Relaxed structures from a DFT study of Al(CH3CH(CH2)CH3)2(hfac) adsorbed on Al-terminated θ-CuAl2(001)

They can include metastable forms and reference structures, such as a clean host or a free molecule. Learned potentials proposed many of the starting structures, and made any amorphous part.

A slab (Al81C13Cu30F6H19O2), relaxed in rev-vdW-DF2 with the first 60 atoms held:
151
Lattice="13.5152 0 0 0 13.5152 0 0 0 27.5" pbc="T T F"
Al 2.275 0.068 6
Al 5.474 0.428 6
Al 13.447 2.275 6
Al 3.131 2.635 6
Al 7.681 2.771 6
Al 10.88 3.131 6
Al 5.338 4.978 6
Al 8.537 5.338 6
Al 13.087 5.474 6
Al 2.771 5.834 6
Al 10.744 7.681 6
Al 0.428 8.041 6
Al 4.978 8.177 6
Al 8.177 8.537 6
Al 2.635 10.384 6
Al 5.834 10.744 6
Al 10.384 10.88 6
Al 0.068 11.24 6
Al 8.041 13.087 6
Al 11.24 13.447 6
Cu 0 0 7.218
Cu 9.461 1.352 7.218
Cu 5.406 2.703 7.218
Cu 1.352 4.055 7.218
Cu 10.812 5.406 7.218
Cu 6.758 6.758 7.218
Cu 2.703 8.109 7.218
Cu 12.164 9.461 7.218
Cu 8.109 10.812 7.218
Cu 4.055 12.164 7.218
Al 3.987 0.924 8.435
Al 7.186 1.284 8.435
Al 11.736 1.419 8.435
Al 1.419 1.779 8.435
Al 9.393 3.627 8.435
Al 12.591 3.987 8.435
Al 3.627 4.122 8.435
Al 6.826 4.482 8.435
Al 1.284 6.33 8.435
Al 4.482 6.69 8.435
Al 9.033 6.826 8.435
Al 12.232 7.186 8.435
Al 6.69 9.033 8.435
Al 9.889 9.393 8.435
Al 0.924 9.529 8.435
Al 4.122 9.889 8.435
Al 12.096 11.736 8.435
Al 1.779 12.096 8.435
Al 6.33 12.232 8.435
Al 9.529 12.591 8.435
Cu 0 0 9.653
Cu 9.461 1.352 9.653
Cu 5.406 2.703 9.653
Cu 1.352 4.055 9.653
Cu 10.812 5.406 9.653
Cu 6.758 6.758 9.653
Cu 2.703 8.109 9.653
Cu 12.164 9.461 9.653
Cu 8.109 10.812 9.653
Cu 4.055 12.164 9.653
Al 2.28 0.08 10.812
Al 5.488 0.432 10.812
Al 13.426 2.284 10.802
Al 3.124 2.616 10.796
Al 7.689 2.787 10.802
Al 10.901 3.125 10.796
Al 8.545 5.319 10.801
Al 13.108 5.497 10.78
Al 10.755 7.68 10.831
Al 0.437 8.015 10.813
Al 4.986 8.204 10.751
Al 8.222 8.524 10.792
Al 2.607 10.394 10.8
Al 5.832 10.735 10.814
Al 10.398 10.882 10.816
Al 0.085 11.234 10.795
Al 8.022 13.096 10.82
Al 11.237 13.425 10.817
Al 5.28 5.013 10.86
Al 2.765 5.844 10.9
Cu 13.506 0.007 12.126
Cu 9.466 1.335 12.123
Cu 5.392 2.746 12.138
Cu 1.339 4.048 12.088
Cu 10.825 5.413 12.111
Cu 6.769 6.745 12.112
Cu 12.174 9.43 12.13
Cu 8.114 10.819 12.127
Cu 4.057 12.17 12.129
Cu 2.683 8.089 12.154
Al 6.992 4.433 13.02
Al 12.414 7.104 13.027
Al 6.689 9.055 13.048
Al 3.94 0.955 13.075
Al 7.172 1.271 13.09
Al 11.76 1.51 13.072
Al 1.459 1.773 13.068
Al 9.466 3.603 13.123
Al 12.606 4.003 13.104
Al 3.598 4.175 13.057
Al 9.056 6.856 13.088
Al 9.878 9.341 13.096
Al 0.925 9.574 13.093
Al 4.154 9.904 13.066
Al 12.088 11.716 13.087
Al 1.756 12.047 13.073
Al 6.349 12.303 13.087
Al 9.609 12.561 13.075
Al 1.354 6.225 13.301
Al 4.652 7.132 13.289
C 3.384 5.114 14.96
O 2.125 5.872 14.98
H 5.542 5.629 15.125
H 0.166 8.62 15.196
C 4.538 6.057 15.254
H 1.787 9.305 15.557
H 13.187 4.825 15.831
F 4.373 3.16 15.862
F 2.179 3.282 15.934
H 12.489 10.709 15.935
C 3.319 4.012 16.02
H 10.877 5.73 16.015
C 0.943 8.724 15.987
H 12.054 7.064 16.074
F 6.806 7.34 16.177
C 4.436 6.957 16.334
H 0.532 11.505 16.278
Al 1.618 6.914 16.478
C 11.699 6.164 16.607
C 13.263 10.859 16.708
C 12.822 5.149 16.834
F 5.547 9.012 16.817
H 11.446 3.449 16.938
C 5.686 7.666 16.871
O 3.368 7.298 16.954
C 0.34 9.521 17.162
F 3.396 4.454 17.311
C 12.272 3.894 17.518
H 12.798 11.402 17.546
H 13.058 3.132 17.633
C 0.489 5.769 17.62
H 11.282 6.498 17.572
H 13.03 8.92 17.591
H 2.251 10.295 17.864
H 1.099 4.962 18.056
F 5.891 7.325 18.162
C 1.382 9.745 18.262
H 11.89 4.139 18.522
H 0.082 6.333 18.48
H 1.757 8.797 18.679
H 0.962 10.329 19.094

A slab (Al81C13Cu30F6H19O2), relaxed in rev-vdW-DF2 with the first 60 atoms held:
151
Lattice="13.5152 0 0 0 13.5152 0 0 0 27.5" pbc="T T F"
Al 2.275 0.068 6
Al 5.474 0.428 6
Al 13.447 2.275 6
Al 3.131 2.635 6
Al 7.681 2.771 6
Al 10.88 3.131 6
Al 5.338 4.978 6
Al 8.537 5.338 6
Al 13.087 5.474 6
Al 2.771 5.834 6
Al 10.744 7.681 6
Al 0.428 8.041 6
Al 4.978 8.177 6
Al 8.177 8.537 6
Al 2.635 10.384 6
Al 5.834 10.744 6
Al 10.384 10.88 6
Al 0.068 11.24 6
Al 8.041 13.087 6
Al 11.24 13.447 6
Cu 0 0 7.218
Cu 9.461 1.352 7.218
Cu 5.406 2.703 7.218
Cu 1.352 4.055 7.218
Cu 10.812 5.406 7.218
Cu 6.758 6.758 7.218
Cu 2.703 8.109 7.218
Cu 12.164 9.461 7.218
Cu 8.109 10.812 7.218
Cu 4.055 12.164 7.218
Al 3.987 0.924 8.435
Al 7.186 1.284 8.435
Al 11.736 1.419 8.435
Al 1.419 1.779 8.435
Al 9.393 3.627 8.435
Al 12.591 3.987 8.435
Al 3.627 4.122 8.435
Al 6.826 4.482 8.435
Al 1.284 6.33 8.435
Al 4.482 6.69 8.435
Al 9.033 6.826 8.435
Al 12.232 7.186 8.435
Al 6.69 9.033 8.435
Al 9.889 9.393 8.435
Al 0.924 9.529 8.435
Al 4.122 9.889 8.435
Al 12.096 11.736 8.435
Al 1.779 12.096 8.435
Al 6.33 12.232 8.435
Al 9.529 12.591 8.435
Cu 0 0 9.653
Cu 9.461 1.352 9.653
Cu 5.406 2.703 9.653
Cu 1.352 4.055 9.653
Cu 10.812 5.406 9.653
Cu 6.758 6.758 9.653
Cu 2.703 8.109 9.653
Cu 12.164 9.461 9.653
Cu 8.109 10.812 9.653
Cu 4.055 12.164 9.653
Al 2.282 0.069 10.817
Al 5.483 0.411 10.809
Al 13.44 2.29 10.819
Al 3.126 2.609 10.807
Al 7.692 2.793 10.813
Al 10.904 3.131 10.813
Al 5.293 5.004 10.777
Al 8.534 5.333 10.808
Al 13.118 5.503 10.756
Al 2.746 5.848 10.829
Al 10.74 7.688 10.841
Al 0.443 8.038 10.81
Al 4.967 8.219 10.77
Al 8.175 8.545 10.842
Al 2.634 10.357 10.843
Al 5.812 10.732 10.782
Al 10.398 10.886 10.803
Al 0.108 11.208 10.76
Al 8.023 13.087 10.823
Al 11.237 13.422 10.817
Cu 13.507 0.007 12.121
Cu 9.466 1.344 12.137
Cu 5.414 2.702 12.124
Cu 1.374 4.073 12.146
Cu 10.828 5.426 12.129
Cu 6.748 6.8 12.125
Cu 2.659 8.094 12.101
Cu 12.212 9.412 12.147
Cu 8.078 10.805 12.141
Cu 4.022 12.108 12.15
Al 3.691 4.22 13.005
Al 12.521 7.05 12.982
Al 6.38 9.145 13.023
Al 1.676 11.943 12.978
Al 3.965 0.909 13.087
Al 7.163 1.208 13.067
Al 11.764 1.511 13.07
Al 1.485 1.759 13.076
Al 9.346 3.655 13.074
Al 12.614 4.007 13.098
Al 6.859 4.504 13.06
Al 4.481 6.731 13.054
Al 9.043 6.881 13.079
Al 9.881 9.363 13.066
Al 12.132 11.69 13.094
Al 6.295 12.244 13.099
Al 9.631 12.538 13.061
Al 1.527 6.248 13.424
Al 0.904 9.415 13.364
Al 3.804 9.884 13.407
H 11.911 8.187 15.003
O 1.409 9.175 15.213
O 1.896 6.554 15.318
C 2.842 9.421 15.343
C 3.189 6.934 15.68
C 3.588 8.233 15.77
H 11.882 6.685 15.938
F 2.414 11.719 15.88
F 5.343 5.957 16.008
C 12.238 7.733 15.963
H 11.467 10.412 16.016
F 3.6 4.614 16.063
H 9.558 8.62 16.081
H 4.585 8.413 16.183
Al 0.692 7.767 16.261
C 3.046 10.588 16.298
C 4.027 5.864 16.358
F 4.371 10.881 16.415
C 9.984 8.263 17.034
C 11.802 10.008 16.989
H 9.754 7.189 17.117
C 11.494 8.51 17.079
H 12.881 10.219 17.079
F 2.582 10.355 17.557
F 4.003 5.972 17.714
H 11.285 10.573 17.779
H 12.634 5.688 17.871
H 9.466 8.788 17.853
H 11.859 8.149 18.056
H 1.591 5.459 18.153
C 1.221 7.6 18.159
H 2.263 7.925 18.308
C 1.056 6.193 18.784
H 0.618 8.318 18.751
C 13.111 5.738 18.861
H 13.037 4.737 19.313
H 12.519 6.427 19.486
H 2.753 6.417 20.143
C 1.689 6.142 20.179
H 1.609 5.138 20.624
H 1.181 6.852 20.853

A slab (Al81C13Cu30F6H19O2), relaxed in rev-vdW-DF2 with the first 60 atoms held:
151
Lattice="13.5152 0 0 0 13.5152 0 0 0 27.5" pbc="T T F"
Al 2.275 0.068 6
Al 5.474 0.428 6
Al 13.447 2.275 6
Al 3.131 2.635 6
Al 7.681 2.771 6
Al 10.88 3.131 6
Al 5.338 4.978 6
Al 8.537 5.338 6
Al 13.087 5.474 6
Al 2.771 5.834 6
Al 10.744 7.681 6
Al 0.428 8.041 6
Al 4.978 8.177 6
Al 8.177 8.537 6
Al 2.635 10.384 6
Al 5.834 10.744 6
Al 10.384 10.88 6
Al 0.068 11.24 6
Al 8.041 13.087 6
Al 11.24 13.447 6
Cu 0 0 7.218
Cu 9.461 1.352 7.218
Cu 5.406 2.703 7.218
Cu 1.352 4.055 7.218
Cu 10.812 5.406 7.218
Cu 6.758 6.758 7.218
Cu 2.703 8.109 7.218
Cu 12.164 9.461 7.218
Cu 8.109 10.812 7.218
Cu 4.055 12.164 7.218
Al 3.987 0.924 8.435
Al 7.186 1.284 8.435
Al 11.736 1.419 8.435
Al 1.419 1.779 8.435
Al 9.393 3.627 8.435
Al 12.591 3.987 8.435
Al 3.627 4.122 8.435
Al 6.826 4.482 8.435
Al 1.284 6.33 8.435
Al 4.482 6.69 8.435
Al 9.033 6.826 8.435
Al 12.232 7.186 8.435
Al 6.69 9.033 8.435
Al 9.889 9.393 8.435
Al 0.924 9.529 8.435
Al 4.122 9.889 8.435
Al 12.096 11.736 8.435
Al 1.779 12.096 8.435
Al 6.33 12.232 8.435
Al 9.529 12.591 8.435
Cu 0 0 9.653
Cu 9.461 1.352 9.653
Cu 5.406 2.703 9.653
Cu 1.352 4.055 9.653
Cu 10.812 5.406 9.653
Cu 6.758 6.758 9.653
Cu 2.703 8.109 9.653
Cu 12.164 9.461 9.653
Cu 8.109 10.812 9.653
Cu 4.055 12.164 9.653
Al 2.293 0.102 10.795
Al 5.496 0.439 10.815
Al 13.426 2.293 10.8
Al 7.679 2.819 10.764
Al 10.889 3.135 10.817
Al 5.345 4.994 10.794
Al 8.512 5.351 10.837
Al 13.089 5.492 10.805
Al 2.809 5.843 10.761
Al 10.72 7.67 10.785
Al 0.419 8.026 10.819
Al 4.975 8.154 10.826
Al 8.2 8.505 10.766
Al 2.618 10.39 10.812
Al 5.831 10.7 10.79
Al 0.078 11.227 10.805
Al 8.024 13.094 10.809
Al 11.23 13.412 10.802
Al 3.144 2.649 10.852
Al 10.38 10.854 10.861
Cu 0 0.002 12.114
Cu 9.466 1.345 12.118
Cu 1.382 4.067 12.129
Cu 6.713 6.734 12.094
Cu 12.126 9.431 12.149
Cu 8.128 10.791 12.133
Cu 4.073 12.169 12.126
Cu 5.404 2.769 12.161
Cu 10.752 5.413 12.153
Cu 2.725 8.114 12.159
Al 9.195 3.635 12.969
Al 3.717 4.463 12.972
Al 9.777 9.06 13.021
Al 4.255 9.882 13.011
Al 3.962 0.94 13.087
Al 7.183 1.316 13.095
Al 11.765 1.491 13.06
Al 1.475 1.761 13.056
Al 12.591 3.982 13.084
Al 1.255 6.346 13.071
Al 12.261 7.14 13.089
Al 6.736 8.996 13.067
Al 0.914 9.578 13.08
Al 12.062 11.743 13.083
Al 1.772 12.061 13.069
Al 6.377 12.311 13.058
Al 9.576 12.577 13.085
Al 6.707 4.548 13.363
Al 8.817 6.565 13.396
Al 4.587 6.96 13.441
H 3.76 3.428 15.223
O 6.814 5.067 15.215
H 2.075 5.211 15.244
C 7.883 6.057 15.341
O 5.049 7.067 15.346
H 1.334 2.852 15.709
C 6.14 7.856 15.712
C 7.411 7.37 15.79
F 9.386 4.27 15.877
F 4.591 9.651 16.011
C 3.741 4.127 16.085
F 10.101 6.336 16.122
C 2.326 4.732 16.219
C 9.004 5.526 16.228
H 8.168 8.039 16.209
Al 5.272 5.389 16.283
F 6.729 10.09 16.284
C 5.774 9.135 16.436
C 1.276 3.648 16.471
H 0.253 4.059 16.456
H 3.897 3.45 16.953
H 2.871 6.691 17.052
C 2.225 5.828 17.283
H 1.192 6.204 17.357
H 1.439 3.177 17.454
H 6.257 3.053 17.586
F 8.72 5.467 17.556
F 5.633 8.935 17.774
C 5.66 5.734 18.19
H 2.513 5.445 18.276
H 6.652 6.178 18.366
H 4.941 6.5 18.535
C 6.426 3.337 18.64
H 7.484 3.624 18.735
H 4.466 4.124 19.005
C 5.51 4.483 19.084
H 6.264 2.436 19.251
C 5.76 4.818 20.559
H 6.793 5.177 20.699
H 5.082 5.612 20.905
H 5.617 3.939 21.206

A slab (Al81C13Cu30F6H19O2), relaxed in rev-vdW-DF2 with the first 60 atoms held:
151
Lattice="13.5152 0 0 0 13.5152 0 0 0 27.5" pbc="T T F"
Al 2.275 0.068 6
Al 5.474 0.428 6
Al 13.447 2.275 6
Al 3.131 2.635 6
Al 7.681 2.771 6
Al 10.88 3.131 6
Al 5.338 4.978 6
Al 8.537 5.338 6
Al 13.087 5.474 6
Al 2.771 5.834 6
Al 10.744 7.681 6
Al 0.428 8.041 6
Al 4.978 8.177 6
Al 8.177 8.537 6
Al 2.635 10.384 6
Al 5.834 10.744 6
Al 10.384 10.88 6
Al 0.068 11.24 6
Al 8.041 13.087 6
Al 11.24 13.447 6
Cu 0 0 7.218
Cu 9.461 1.352 7.218
Cu 5.406 2.703 7.218
Cu 1.352 4.055 7.218
Cu 10.812 5.406 7.218
Cu 6.758 6.758 7.218
Cu 2.703 8.109 7.218
Cu 12.164 9.461 7.218
Cu 8.109 10.812 7.218
Cu 4.055 12.164 7.218
Al 3.987 0.924 8.435
Al 7.186 1.284 8.435
Al 11.736 1.419 8.435
Al 1.419 1.779 8.435
Al 9.393 3.627 8.435
Al 12.591 3.987 8.435
Al 3.627 4.122 8.435
Al 6.826 4.482 8.435
Al 1.284 6.33 8.435
Al 4.482 6.69 8.435
Al 9.033 6.826 8.435
Al 12.232 7.186 8.435
Al 6.69 9.033 8.435
Al 9.889 9.393 8.435
Al 0.924 9.529 8.435
Al 4.122 9.889 8.435
Al 12.096 11.736 8.435
Al 1.779 12.096 8.435
Al 6.33 12.232 8.435
Al 9.529 12.591 8.435
Cu 0 0 9.653
Cu 9.461 1.352 9.653
Cu 5.406 2.703 9.653
Cu 1.352 4.055 9.653
Cu 10.812 5.406 9.653
Cu 6.758 6.758 9.653
Cu 2.703 8.109 9.653
Cu 12.164 9.461 9.653
Cu 8.109 10.812 9.653
Cu 4.055 12.164 9.653
Al 2.282 0.094 10.806
Al 5.478 0.428 10.822
Al 13.424 2.273 10.78
Al 3.12 2.623 10.811
Al 7.694 2.793 10.795
Al 10.906 3.105 10.808
Al 5.32 4.98 10.815
Al 8.53 5.314 10.781
Al 13.091 5.481 10.831
Al 2.783 5.829 10.814
Al 10.73 7.679 10.809
Al 0.413 8.027 10.806
Al 4.978 8.185 10.811
Al 8.19 8.52 10.803
Al 2.613 10.387 10.809
Al 5.82 10.711 10.797
Al 0.081 11.231 10.797
Al 8.017 13.1 10.752
Al 10.387 10.944 10.861
Al 11.238 13.452 10.895
Cu 0.013 0.001 12.085
Cu 9.498 1.351 12.145
Cu 5.398 2.7 12.132
Cu 1.346 4.062 12.119
Cu 10.84 5.38 12.125
Cu 6.746 6.748 12.115
Cu 2.697 8.112 12.124
Cu 12.13 9.494 12.139
Cu 8.109 10.799 12.12
Cu 4.042 12.172 12.133
Al 12.561 3.792 13.026
Al 6.905 4.455 13.046
Al 9.829 9.226 13.03
Al 6.309 12.268 13.047
Al 3.88 0.961 13.089
Al 7.169 1.282 13.068
Al 1.389 1.792 13.109
Al 9.379 3.637 13.094
Al 3.621 4.157 13.094
Al 1.224 6.354 13.083
Al 4.46 6.641 13.084
Al 9.015 6.744 13.112
Al 12.261 7.191 13.097
Al 6.65 9.022 13.087
Al 0.916 9.56 13.083
Al 4.168 9.874 13.084
Al 12.061 11.786 13.059
Al 1.747 12.04 13.063
Al 11.775 1.301 13.291
Al 9.066 12.732 13.299
O 11.623 0.476 14.974
C 11.448 12.532 14.964
H 9.711 11.152 15.155
H 10.536 3.836 15.348
C 9.995 12.207 15.27
H 9.191 2.643 15.353
H 0.477 1.743 15.791
F 12.387 10.552 15.858
F 0.123 12.359 15.927
C 9.999 3.091 15.973
H 12.955 4.029 16.04
H 1.217 4.109 15.963
H 8.303 5.359 16.045
C 12.362 11.907 16.019
F 7.577 11.25 16.198
H 7.333 3.893 16.342
C 9.362 12.854 16.352
Al 11.139 1.531 16.467
C 0.368 3.743 16.564
C 0.459 2.232 16.794
C 8.079 4.572 16.788
F 7.067 13.281 16.833
H 2.646 2.242 16.886
C 8.025 12.327 16.89
O 9.769 0.384 16.973
H 10.656 5.564 17.102
C 9.357 3.822 17.176
F 11.974 12.113 17.312
C 1.786 1.877 17.471
H 0.379 4.281 17.527
H 1.89 0.788 17.589
C 12.756 1.696 17.585
H 7.618 5.058 17.662
C 10.354 4.785 17.825
H 9.069 3.064 17.931
H 13.005 0.707 18.002
H 11.266 4.271 18.159
F 8.16 11.956 18.182
H 1.839 2.332 18.474
H 12.588 2.35 18.461
H 9.91 5.29 18.695
